Relaxed structures: Fm-3m Pt(100) on F-43m InAs(100)

5 cells of Pt(100) on 2 of InAs(100), with [031] along [001]; the film is strained by −2.2% and −2.2% in the plane and +3.3% along its normal. The learned potential PET-MAD placed the film on the substrate, for up to three pairs of terminations. DFT then relaxed up to 6 Å on each side of the interface, with the rest of the substrate held and the rest of the film rigid, and the same atoms of each slab alone.

The interface (As16In16Pt30), relaxed in r2SCAN+rVV10:
62
Lattice="4.3047 4.3047 0 -4.3047 4.3047 0 0 0 50.4" pbc="T T F"
As 2.148 4.309 7.451
In 2.151 2.656 9.367
In 2.152 5.948 9.381
As 0.004 2.158 10.821
As -0.005 6.462 10.82
In -4.281 4.311 12.369
In -0.024 4.31 12.368
As -2.152 4.305 13.881
As 2.152 4.305 13.881
In -2.152 2.152 15.403
In 2.152 2.152 15.403
As 0 2.152 16.925
As 0 6.457 16.925
In 0 0 18.446
In 0 4.305 18.446
As -2.152 4.305 19.968
As 2.152 4.305 19.968
In -2.152 2.152 21.49
In 2.152 2.152 21.49
As 0 2.152 23.012
As 0 6.457 23.012
In 0 0 24.534
In 0 4.305 24.534
As -2.152 4.305 26.056
As 2.152 4.305 26.056
In -2.192 2.195 27.579
In -2.108 6.42 27.573
As 0.003 2.117 29.045
As 0.012 6.297 29.15
In 3.829 4.229 30.506
In 0.581 4.049 30.789
As -2.087 4.883 31.457
Pt 2.319 4.861 32.671
Pt 1.425 2.321 32.928
Pt -1.135 3.079 32.868
Pt -0.253 5.723 32.941
Pt -3.758 3.942 32.969
Pt -0.323 1.407 34.925
Pt 0.594 3.967 34.944
Pt 1.439 6.528 34.928
Pt -2.011 4.839 34.998
Pt -1.14 7.439 34.963
Pt 1.423 2.255 36.968
Pt -1.154 3.111 36.966
Pt -3.734 3.973 36.966
Pt 2.295 4.836 36.96
Pt -0.287 5.697 36.972
Pt -0.292 1.392 38.977
Pt 0.569 3.975 38.977
Pt -2.014 4.835 38.977
Pt 1.43 6.557 38.977
Pt -1.153 7.418 38.977
Pt 1.429 2.252 41.001
Pt -1.154 3.113 41.001
Pt -3.737 3.974 41.001
Pt 2.29 4.835 41.001
Pt -0.293 5.696 41.001
Pt -0.293 1.393 42.976
Pt 0.568 3.975 42.976
Pt -2.014 4.836 42.976
Pt 1.429 6.558 42.976
Pt -1.154 7.419 42.976

The strained slab of Fm-3m Pt(100) alone (Pt30), relaxed in r2SCAN+rVV10:
30
Lattice="4.3047 4.3047 0 -4.3047 4.3047 0 0 0 23.04" pbc="T T F"
Pt 1.438 2.246 6.527
Pt -1.145 3.107 6.527
Pt -3.727 3.967 6.527
Pt 2.299 4.828 6.527
Pt -0.284 5.689 6.527
Pt -0.284 1.384 8.496
Pt 0.577 3.967 8.496
Pt -2.006 4.827 8.496
Pt 1.438 6.549 8.496
Pt -1.145 7.41 8.496
Pt 1.436 2.243 10.507
Pt -1.147 3.104 10.507
Pt -3.73 3.965 10.507
Pt 2.297 4.826 10.507
Pt -0.286 5.687 10.507
Pt -0.287 1.381 12.528
Pt 0.574 3.963 12.528
Pt -2.009 4.824 12.528
Pt 1.435 6.546 12.528
Pt -1.148 7.407 12.528
Pt 1.434 2.241 14.553
Pt -1.148 3.102 14.553
Pt -3.731 3.963 14.553
Pt 2.295 4.824 14.553
Pt -0.288 5.685 14.553
Pt -0.287 1.381 16.528
Pt 0.574 3.964 16.528
Pt -2.009 4.825 16.528
Pt 1.435 6.547 16.528
Pt -1.148 7.408 16.528

The interface (As16In16Pt30), relaxed in r2SCAN+rVV10:
62
Lattice="4.3047 4.3047 0 -4.3047 4.3047 0 0 0 48" pbc="T T F"
In -4.298 4.301 7.099
As -1.806 4.308 7.224
As 1.816 4.307 7.224
In -2.152 2.154 8.823
In 2.153 2.156 8.825
As 0 2.145 10.359
As 0 6.464 10.361
In 0 0 11.869
In 0 4.305 11.869
As -2.152 4.305 13.391
As 2.152 4.305 13.391
In -2.152 2.152 14.913
In 2.152 2.152 14.913
As 0 2.152 16.435
As 0 6.457 16.435
In 0 0 17.957
In 0 4.305 17.957
As -2.152 4.305 19.479
As 2.152 4.305 19.479
In -2.152 2.152 21.001
In 2.152 2.152 21.001
As 0 2.152 22.523
As 0 6.457 22.523
In 0 0 24.045
In 0 4.305 24.045
As -2.173 4.257 25.53
As 2.179 4.347 25.61
In -2.117 6.433 27.019
In -2.178 2.202 27.225
As 0.119 2.539 28.693
In -0.219 5.439 28.833
As -3.524 3.868 29.329
Pt -0.216 1.265 30.749
Pt 0.759 3.808 30.715
Pt 1.578 6.37 30.833
Pt -1.038 7.253 30.789
Pt -1.857 4.678 30.906
Pt 2.415 4.672 32.831
Pt 1.583 2.122 32.867
Pt -1.003 2.919 32.883
Pt -3.613 3.828 32.905
Pt -0.158 5.51 32.883
Pt -0.161 1.224 34.886
Pt 0.712 3.808 34.889
Pt -1.877 4.671 34.89
Pt 1.571 6.388 34.893
Pt -1.013 7.251 34.896
Pt 1.569 2.084 36.9
Pt -1.014 2.945 36.9
Pt -3.597 3.806 36.9
Pt 2.43 4.667 36.9
Pt -0.153 5.528 36.9
Pt -0.154 1.223 38.925
Pt 0.707 3.806 38.925
Pt -1.876 4.667 38.925
Pt 1.568 6.388 38.925
Pt -1.015 7.249 38.925
Pt 1.569 2.085 40.9
Pt -1.014 2.946 40.9
Pt -3.597 3.807 40.9
Pt 2.429 4.668 40.9
Pt -0.153 5.529 40.9
